Relaxed structures: Fm-3m KBr(100) on I4/mmm Ca4As2O(001)

1 cell of KBr(100) on 1 of Ca4As2O(001), with [01-1] along [010]; the film is strained by −2.1% and −2.1% in the plane and +0.5% along its normal. The learned potential PET-MAD placed the film on the substrate, for up to three pairs of terminations. DFT then relaxed up to 6 Å on each side of the interface, with the rest of the substrate held and the rest of the film rigid, and the same atoms of each slab alone.

The interface (6 As, 6 Br, 12 Ca, 6 K and 3 O atoms), relaxed in r2SCAN+rVV10:
33
Lattice="4.5304 0 0 0 4.5304 0 0 0 53.76" pbc="T T F"
Ca 0.002 0.004 6.987
As 2.263 2.263 7.393
Ca 2.263 0 9.504
Ca 4.527 2.265 9.507
O 4.53 4.529 9.457
As 2.265 2.265 11.605
Ca 0 0 12.134
Ca 2.265 2.265 14.55
As 0 0 15.079
Ca 2.265 0 17.182
Ca 0 2.265 17.182
O 2.265 2.265 17.182
As 0 0 19.284
Ca 2.265 2.265 19.814
Ca 0 0 22.229
As 2.265 2.265 22.758
Ca 4.529 2.264 24.862
Ca 2.264 4.53 24.861
O 4.529 4.529 24.9
As 2.264 2.264 26.976
Ca 4.528 4.528 27.405
K 2.251 2.257 30.283
Br 4.516 4.522 30.389
Br 2.204 2.236 33.627
K 4.469 4.502 33.634
K 2.187 2.224 36.906
Br 4.452 4.489 36.906
Br 2.187 2.224 40.196
K 4.452 4.489 40.196
K 2.194 2.229 43.486
Br 4.458 4.495 43.475
Br 2.186 2.227 46.775
K 4.452 4.491 46.751

The strained slab of Fm-3m KBr(100) alone (6 Br and 6 K atoms), relaxed in r2SCAN+rVV10:
12
Lattice="4.5304 0 0 0 4.5304 0 0 0 30.24" pbc="T T F"
K 2.177 2.232 6.923
Br 4.441 4.498 6.897
Br 2.175 2.216 10.195
K 4.44 4.48 10.183
K 2.174 2.215 13.474
Br 4.439 4.48 13.474
Br 2.174 2.215 16.764
K 4.439 4.48 16.764
Br 4.445 4.485 20.042
K 2.182 2.22 20.053
Br 2.173 2.218 23.343
K 4.44 4.481 23.318
